Relaxed point defects in MgGeAs2 (I-42d)

Each is one defect in a periodic cell, named by the atoms that it adds and removes. Nearby atoms may have rearranged, and its site needn't be the most stable one. Unless it was free, the lattice is the bulk crystal's, which may come from another functional.

Ni in place of one Ge atom (As24Ge11Mg12Ni, charge -2, atomic moments summing to 1.5 μB), relaxed in r2SCAN:
48
Lattice="-8.9444 2.9815 -5.5499 -2.9815 8.9444 5.5499 2.9815 8.9444 -5.5499" pbc="T T T"
Mg -5.959 11.915 -11.052
Mg -5.921 9.005 -8.281
Ge -3.008 11.85 -8.281
Mg -6.012 14.829 -8.248
As -7.454 7.315 -6.945
As -4.57 10.683 -6.865
As -7.397 13.162 -6.837
Ge -5.973 5.929 -5.574
Mg -3.079 9.004 -5.584
Mg -8.882 14.89 -5.6
Ge -0.03 11.914 -5.547
Mg -2.947 14.898 -5.486
Ni -5.961 11.943 -5.427
As -7.277 10.364 -4.281
As -4.642 7.432 -4.172
As -1.39 10.432 -4.169
As -4.645 13.466 -4.23
As -7.29 4.46 -4.126
As 1.316 7.466 -4.117
As -7.304 16.416 -4.146
Mg -8.873 11.86 -2.89
Mg -2.989 5.951 -2.801
Ge -6.047 8.916 -2.814
Mg -3.038 11.991 -2.849
Ge -5.896 14.922 -2.799
Ge 0.014 14.91 -2.754
Mg -2.993 17.889 -2.77
Ge 0.001 9.014 -2.724
As -1.487 1.621 -1.372
As -4.468 4.325 -1.396
As -7.451 7.538 -1.354
As -1.503 7.581 -1.404
As -10.409 10.318 -1.382
As -4.485 10.27 -1.449
As -7.452 13.563 -1.449
As -1.494 13.556 -1.384
As -4.494 16.302 -1.333
Mg -5.959 11.927 -0.063
Mg -0.033 5.935 0.03
Ge -8.928 8.931 -0.006
Ge -2.983 8.954 -0.042
Ge -2.974 14.933 -0.002
As -1.651 4.439 1.415
As -4.294 7.476 1.404
As -7.575 10.445 1.362
As -1.621 10.437 1.357
As -4.315 13.4 1.37
Ge -2.967 11.905 2.769

Ni in place of one Ge atom (As24Ge11Mg12Ni, atomic moments summing to 1.4 μB), loosely relaxed in r2SCAN:
48
Lattice="-8.9444 2.9815 -5.5499 -2.9815 8.9444 5.5499 2.9815 8.9444 -5.5499" pbc="T T T"
Mg -5.988 8.942 -8.321
Ge -3.041 11.929 -8.309
Mg -5.969 14.922 -8.309
As -7.465 7.31 -6.914
As -4.606 10.664 -6.903
As -7.314 13.15 -6.929
Mg -8.894 14.88 -5.607
Ge -5.967 5.957 -5.548
Mg -8.937 8.968 -5.509
Mg -3.043 8.983 -5.54
Ni -5.983 11.904 -5.523
Mg -2.993 14.86 -5.473
Ge -5.967 17.889 -5.534
As -7.33 4.485 -4.166
As 1.351 7.446 -4.194
As -7.169 10.428 -4.231
As -1.346 10.444 -4.165
As -4.755 13.357 -4.23
As -7.319 16.391 -4.161
As -4.618 7.444 -4.147
Mg -2.973 5.953 -2.754
Ge 0.036 8.941 -2.777
Mg -8.882 11.892 -2.849
Mg -3.03 11.946 -2.826
Ge -5.958 14.902 -2.773
Mg -2.993 17.896 -2.771
Ge -5.977 8.917 -2.742
As -1.483 1.643 -1.401
As -4.495 4.319 -1.375
As -1.475 7.612 -1.381
As -10.402 10.29 -1.41
As -4.47 10.277 -1.384
As -7.462 13.56 -1.398
As -1.51 13.557 -1.412
As -4.496 16.269 -1.371
As -7.449 7.574 -1.332
Ge -2.98 2.98 -0.007
Ge -2.969 8.955 0.005
Mg -5.978 11.922 -0.005
Ge -2.998 14.906 0.002
As -1.642 4.479 1.393
As -4.325 7.465 1.394
As -7.622 10.443 1.413
As -1.596 10.439 1.371
As -4.332 13.406 1.389
Ge -2.986 5.968 2.774
Ge -2.962 11.925 2.762
Mg -2.971 8.944 5.528

Ni in place of one Ge atom (As24Ge11Mg12Ni, charge +2), relaxed in r2SCAN:
48
Lattice="-8.9444 2.9815 -5.5499 -2.9815 8.9444 5.5499 2.9815 8.9444 -5.5499" pbc="T T T"
Mg -5.986 8.933 -8.313
Ge -3.001 11.938 -8.31
As -7.455 7.323 -6.887
As -4.55 10.665 -6.875
As -7.349 13.151 -6.917
Mg -2.98 8.921 -5.563
Ni -5.972 11.9 -5.592
Ge -5.98 5.967 -5.518
Mg -8.944 8.975 -5.5
Mg -3.004 14.878 -5.531
As -7.332 4.454 -4.159
As 1.363 7.433 -4.203
As -4.602 7.457 -4.153
As -1.329 10.416 -4.182
As -7.128 10.544 -4.215
As -4.808 13.285 -4.239
As -7.323 16.385 -4.194
Mg -8.925 5.971 -2.763
Ge 0.03 8.894 -2.778
Mg -8.942 11.939 -2.813
Mg -2.99 11.892 -2.826
Ge -6.019 14.89 -2.77
Ge -0.016 14.9 -2.787
Mg -2.982 5.955 -2.73
Ge -5.903 8.952 -2.738
As -1.479 1.642 -1.406
As -4.494 4.307 -1.351
As -7.461 7.631 -1.384
As -1.483 7.62 -1.36
As -10.424 10.284 -1.427
As -7.484 13.551 -1.369
As -1.531 13.557 -1.439
As -4.475 16.217 -1.427
As -4.466 10.316 -1.349
Mg 0.006 11.922 -0.061
Ge -2.962 2.96 -0.003
Ge -8.956 8.968 0.003
Ge -2.968 8.966 0.025
Mg -5.985 11.939 0.036
Ge -3.002 14.889 0.009
As -1.643 4.465 1.407
As -4.331 7.458 1.374
As -7.621 10.427 1.419
As -1.616 10.467 1.38
As -4.337 13.423 1.413
Mg -5.96 8.946 2.769
Ge -2.974 11.952 2.787
Mg -2.981 8.941 5.512

Ni in place of one Ge atom (As24Ge11Mg12Ni, charge -4), relaxed in r2SCAN:
48
Lattice="-8.9444 2.9815 -5.5499 -2.9815 8.9444 5.5499 2.9815 8.9444 -5.5499" pbc="T T T"
Mg -5.945 11.919 -11.024
Mg -5.91 9.048 -8.256
Ge -2.979 11.796 -8.301
Mg -6.049 14.782 -8.187
As -7.48 7.358 -6.938
As -4.588 10.742 -6.872
As -7.469 13.196 -6.742
Ge -6.009 5.956 -5.551
Mg -3.123 9.06 -5.611
Mg -8.911 14.944 -5.564
Mg -8.937 9.01 -5.476
Ge -0.042 11.949 -5.525
Ni -5.974 11.986 -5.534
Mg -3.033 14.785 -5.42
As -7.201 10.498 -4.302
As -4.637 7.445 -4.183
As -1.447 10.485 -4.17
As -4.739 13.316 -4.176
As -7.294 4.465 -4.093
As 1.308 7.513 -4.071
As -7.311 16.45 -4.111
Mg -8.848 11.873 -2.894
Mg -3.004 5.956 -2.811
Ge -6.102 8.911 -2.844
Mg -3.04 12.024 -2.779
Ge -5.874 14.922 -2.8
Mg -2.971 17.884 -2.759
Ge -0.029 9.093 -2.7
As -4.477 10.22 -1.475
As -4.477 4.333 -1.403
As -1.513 7.578 -1.412
As -10.381 10.319 -1.367
As -7.484 13.611 -1.439
As -1.488 1.64 -1.345
As -7.456 7.484 -1.327
As -1.494 13.609 -1.347
As -4.5 16.337 -1.304
Mg -5.94 11.932 -0.16
Ge -8.895 8.912 0.013
Ge -2.996 8.933 -0.029
Ge -2.977 14.988 0.031
As -7.483 10.435 1.313
As -4.337 13.402 1.344
As -1.609 4.46 1.427
As -4.328 7.431 1.4
As -1.625 10.441 1.377
Ge -2.954 5.976 2.8
Ge -2.983 11.921 2.772

Ni in place of one Ge atom (As24Ge11Mg12Ni, charge -3, atomic moments summing to 0.9 μB), loosely relaxed in r2SCAN:
48
Lattice="-8.9444 2.9815 -5.5499 -2.9815 8.9444 5.5499 2.9815 8.9444 -5.5499" pbc="T T T"
Mg -5.956 11.915 -11.052
Mg -5.915 9.023 -8.288
Ge -3.026 11.831 -8.295
Mg -6.03 14.856 -8.281
As -7.454 7.335 -6.946
As -4.582 10.689 -6.864
As -7.398 13.202 -6.888
Ge -5.972 5.947 -5.571
Mg -3.103 9.016 -5.603
Ge -0.042 11.933 -5.556
Mg -8.857 14.878 -5.594
Mg -8.931 8.979 -5.505
Ni -6.001 11.971 -5.515
Ge -5.946 17.841 -5.548
Mg -2.994 14.829 -5.442
As -7.205 10.405 -4.271
As -4.646 7.445 -4.159
As -1.423 10.452 -4.201
As -4.659 13.364 -4.183
As -7.296 4.474 -4.14
As 1.308 7.483 -4.116
As -7.305 16.404 -4.117
Mg -8.848 11.84 -2.881
Mg -2.99 5.959 -2.801
Ge -6.071 8.914 -2.782
Mg -3.026 11.988 -2.801
Ge -5.869 14.884 -2.81
Mg -2.995 17.886 -2.772
Ge -0.014 9.062 -2.748
Ge 0.012 14.903 -2.745
As -1.49 1.627 -1.373
As -4.482 4.328 -1.413
As -1.49 7.585 -1.415
As -4.472 10.246 -1.428
As -10.399 10.307 -1.374
As -7.453 13.57 -1.438
As -7.453 7.49 -1.327
As -1.476 13.551 -1.349
As -4.5 16.297 -1.334
Mg -5.952 11.919 -0.08
Ge -2.975 8.934 -0.025
Ge -2.969 14.945 -0.003
As -7.569 10.435 1.345
As -1.647 4.481 1.378
As -4.311 7.45 1.407
As -1.606 10.427 1.376
As -4.314 13.4 1.363
Ge -2.962 11.908 2.769

Ni in place of one Ge atom (As24Ge11Mg12Ni, charge -1, atomic moments summing to 2.1 μB), loosely relaxed in r2SCAN:
48
Lattice="-8.9444 2.9815 -5.5499 -2.9815 8.9444 5.5499 2.9815 8.9444 -5.5499" pbc="T T T"
Mg -5.958 11.92 -11.084
Mg -5.939 8.983 -8.275
Ge -2.993 11.885 -8.315
Mg -5.996 14.86 -8.262
As -7.46 7.314 -6.918
As -4.514 10.663 -6.878
As -7.425 13.184 -6.863
Mg -3.029 8.96 -5.582
Ni -5.976 11.91 -5.559
Mg -8.922 14.908 -5.589
Ge -5.972 5.953 -5.542
Mg -8.933 8.973 -5.506
Ge -0.003 11.927 -5.547
Mg -3.002 14.852 -5.499
Ge -5.954 17.881 -5.543
As -4.616 7.444 -4.157
As -1.371 10.438 -4.182
As -7.212 10.464 -4.23
As -4.733 13.351 -4.236
As -7.32 16.411 -4.151
As -7.313 4.466 -4.137
As 1.34 7.459 -4.141
Mg -2.98 5.958 -2.771
Ge -5.996 8.933 -2.791
Ge 0 8.982 -2.757
Mg -8.899 11.885 -2.838
Mg -3.028 11.957 -2.834
Ge -5.947 14.89 -2.803
Mg -2.984 17.889 -2.773
As -1.483 1.639 -1.383
As -4.473 4.317 -1.388
As -7.451 7.573 -1.362
As -1.49 7.602 -1.384
As -10.418 10.29 -1.389
As -4.468 10.266 -1.41
As -7.47 13.57 -1.41
As -1.508 13.563 -1.404
As -4.486 16.253 -1.38
Mg -5.96 11.928 -0.051
Ge -2.981 8.948 -0.002
Ge -2.981 14.92 0.009
As -1.622 4.463 1.408
As -4.33 7.45 1.388
As -7.574 10.442 1.371
As -1.617 10.438 1.382
As -4.334 13.409 1.378
Ge -2.979 5.962 2.774
Ge -2.973 11.927 2.768

Ni in place of one Ge atom (As24Ge11Mg12Ni, charge +1, atomic moments summing to 0.7 μB), relaxed in r2SCAN:
48
Lattice="-8.9444 2.9815 -5.5499 -2.9815 8.9444 5.5499 2.9815 8.9444 -5.5499" pbc="T T T"
Mg -5.994 8.934 -8.3
Ge -3.037 11.931 -8.265
Mg -5.943 14.899 -8.271
As -7.463 7.29 -6.908
As -7.333 13.127 -6.875
As -4.605 10.645 -6.843
Ge -5.973 5.935 -5.542
Mg -3.01 8.946 -5.516
Ni -5.966 11.916 -5.497
Ge 0.014 11.896 -5.535
Mg -2.958 14.908 -5.493
As -7.188 10.414 -4.299
As -4.765 13.395 -4.264
As -4.608 7.414 -4.152
As 1.362 7.435 -4.193
As -7.329 16.419 -4.193
As -7.334 4.457 -4.142
As -1.326 10.418 -4.143
Mg -8.882 11.93 -2.898
Mg -3.014 11.94 -2.853
Ge -5.939 8.923 -2.779
Ge -5.984 14.939 -2.786
Mg -2.98 5.924 -2.745
Ge 0.038 8.889 -2.749
As -1.476 1.634 -1.397
As -7.453 7.618 -1.352
As -1.497 7.591 -1.371
As -10.389 10.312 -1.446
As -4.482 10.307 -1.401
As -7.459 13.555 -1.414
As -1.53 13.589 -1.445
As -4.493 16.269 -1.386
As -4.488 4.305 -1.336
Mg 0.017 11.945 -0.079
Mg -0.035 5.926 0.034
Ge -8.947 8.987 0.008
Ge -2.969 8.976 -0.014
Mg -5.99 11.93 0.01
Ge -3.009 14.908 0.007
As -1.605 10.465 1.343
As -1.646 4.44 1.438
As -4.311 7.494 1.381
As -7.628 10.451 1.44
As -4.333 13.405 1.393
Ge -2.982 5.984 2.761
Mg -5.968 8.955 2.781
Ge -2.97 11.925 2.763
Mg -2.966 8.936 5.522
